Relaxed point defects in Pb3O4 (P21/c)

Each is one defect in a periodic cell, named by the atoms that it adds and removes. Nearby atoms may have rearranged, and its site needn't be the most stable one. Unless it was free, the lattice is the bulk crystal's, which may come from another functional.

One interstitial H atom (HO32Pb24, charge +1), loosely relaxed in r2SCAN+rVV10:
57
Lattice="0 -10.3415 0 7.7016 -5.1708 5.901 -1.421 0 11.7751" pbc="T T T"
Pb 0.003 -5.193 0.025
O 0.546 -6.933 1.215
O 0.52 -1.751 1.165
Pb -0.357 -2.497 2.963
H -0.296 -5.273 3.114
O 1.733 -3.243 3.122
O 1.707 -8.463 3.152
O 0.108 -5.871 3.905
Pb 2.293 -5.116 4.106
Pb 2.284 -10.343 4.18
O 0.237 -0.814 4.154
Pb 5.095 -12.915 4.731
Pb 5.069 -7.814 4.679
O 5.571 -5.915 5.679
O 5.63 -11.028 5.786
Pb -0.682 -10.342 5.937
O 1.354 -4.471 6.021
O 1.403 -9.655 6.119
Pb 1.913 -7.743 7.101
O -0.111 -6.849 7.066
Pb 1.893 -2.585 7.101
O -0.138 -1.743 7.104
O 6.701 -14.733 7.617
Pb 4.665 -5.223 7.599
Pb 4.752 -10.353 7.729
O 6.893 -9.632 7.884
O 5.273 -12.264 8.694
O 5.251 -7.078 8.658
Pb 7.322 -13.073 8.804
Pb -1.064 -2.612 8.865
O 0.996 -8.461 9.001
O 1.005 -3.35 9.005
Pb 1.539 -10.333 10.046
O -0.469 -0.898 10.031
O -0.474 -6.063 10.059
Pb 1.55 -5.208 10.062
O 6.496 -13.754 10.644
O 6.419 -8.619 10.582
Pb 4.386 -7.759 10.628
Pb 4.429 -12.968 10.652
O 4.936 -11.037 11.604
O 4.943 -5.868 11.617
Pb 6.981 -10.29 11.834
O 0.605 -9.64 11.962
O 0.646 -4.486 11.996
Pb 1.158 -2.548 12.932
Pb 1.166 -7.759 12.964
O 6.045 -14.604 13.53
Pb 3.999 -10.325 13.524
O 6.022 -9.468 13.57
Pb 4.036 -5.167 13.552
O 4.552 -12.173 14.585
O 4.573 -7.051 14.572
Pb 6.627 -12.899 14.725
O 5.679 -13.813 16.452
O 5.689 -8.648 16.524
Pb 6.234 -5.2 17.628

One interstitial H atom (HO32Pb24, charge -1), loosely relaxed in r2SCAN+rVV10:
57
Lattice="0 -10.3415 0 7.7016 -5.1708 5.901 -1.421 0 11.7751" pbc="T T T"
O 0.748 -7.053 0.694
O 0.582 -1.85 1.176
Pb -0.313 -2.631 2.977
O 2.054 -8.545 3.093
O 1.782 -3.281 3.181
O 0.191 -0.834 4.085
Pb 2.283 -10.419 4.177
Pb 2.382 -5.09 4.329
O 0.446 -6.018 4.381
Pb 4.987 -7.845 4.631
Pb 5.164 -12.964 4.83
O 5.54 -5.968 5.622
O 5.696 -11.062 5.768
Pb 7.655 -5.325 5.888
Pb -0.65 -5.144 5.934
O 1.316 -9.619 6.048
O 1.436 -4.336 6.222
Pb 1.883 -7.761 7.05
O -0.129 -6.884 7.121
O -0.148 -1.663 7.09
Pb 1.932 -2.431 7.165
O 6.669 -14.69 7.449
Pb 4.708 -5.236 7.611
Pb 4.752 -10.302 7.677
O 6.906 -9.628 7.749
O 5.307 -7.115 8.636
O 4.895 -12.205 8.686
Pb 7.332 -12.9 8.87
O 1.01 -8.478 9.017
O 0.985 -3.21 9.054
O -0.538 -5.914 9.899
Pb 1.507 -10.405 9.983
Pb 1.523 -5.152 9.968
O -0.564 -0.835 9.962
O 6.427 -8.639 10.604
Pb 4.38 -7.843 10.554
O 6.225 -13.865 10.674
Pb 4.267 -12.93 10.652
O 4.94 -11.051 11.649
O 4.864 -5.994 11.636
Pb -1.379 -5.076 11.734
H -1.122 -7.675 11.786
Pb 6.922 -5.163 11.768
O 0.692 -4.428 11.937
O 0.683 -9.805 11.96
Pb 1.381 -7.94 12.932
Pb 1.237 -2.569 13.017
O 6.038 -9.444 13.52
Pb 3.966 -5.181 13.502
O 5.997 -14.671 13.588
Pb 4.045 -10.378 13.554
O 4.484 -7.076 14.515
O 4.546 -12.25 14.625
Pb 6.635 -12.93 14.721
Pb 6.587 -7.734 14.691
O 5.66 -8.577 16.457
O 5.866 -13.708 16.604

One interstitial H atom (HO32Pb24, atomic moments summing to 0.9 μB), loosely relaxed in r2SCAN+rVV10:
57
Lattice="0 -10.3415 0 7.7016 -5.1708 5.901 -1.421 0 11.7751" pbc="T T T"
Pb 0.028 -10.351 0.024
O 0.578 -6.868 1.202
O 0.587 -1.711 1.241
Pb -0.353 -2.589 2.955
O 1.72 -3.307 3.143
O 1.687 -8.428 3.156
Pb 2.237 -10.343 4.11
O 0.158 -6.007 4.082
Pb 2.226 -5.235 4.097
O 0.186 -0.791 4.086
Pb 5.096 -12.991 4.693
Pb 5.038 -7.77 4.736
O 5.607 -11.119 5.736
Pb -0.694 -10.226 5.85
O 5.631 -5.902 5.765
Pb 7.671 -10.344 5.913
H -0.538 -2.497 6.001
O 1.386 -9.629 6.078
O 1.396 -4.595 6.073
O -0.118 -1.89 6.735
Pb 2.014 -2.717 7.044
Pb 1.944 -7.754 7.125
O -0.125 -7.004 7.078
O 6.748 -14.633 7.641
Pb 4.693 -10.331 7.611
O 6.723 -9.483 7.693
Pb 4.747 -5.202 7.681
O 5.209 -12.219 8.632
O 5.264 -7.079 8.741
Pb 7.301 -12.913 8.807
Pb -1.025 -7.793 8.873
Pb -1.063 -2.622 8.885
O 1.15 -3.355 8.955
O 1.068 -8.456 9.066
O -0.509 -6.017 10.002
Pb 1.618 -10.313 10.142
Pb 1.554 -5.226 10.056
O -0.357 -0.902 10.15
Pb 4.292 -12.952 10.534
O 6.359 -13.729 10.574
Pb 4.431 -7.775 10.704
O 6.563 -8.516 10.763
O 4.861 -11.085 11.557
O 4.958 -5.861 11.642
Pb 6.97 -10.474 11.792
O 0.686 -9.578 12.036
O 0.633 -4.456 11.954
Pb 1.207 -7.69 13.031
Pb 1.184 -2.585 12.969
O 6.024 -9.496 13.432
Pb 4.028 -10.381 13.542
O 6.187 -14.772 13.632
Pb 4.07 -5.136 13.582
O 4.595 -12.276 14.54
O 4.435 -7.037 14.588
O 5.71 -13.83 16.485
O 5.608 -8.673 16.549
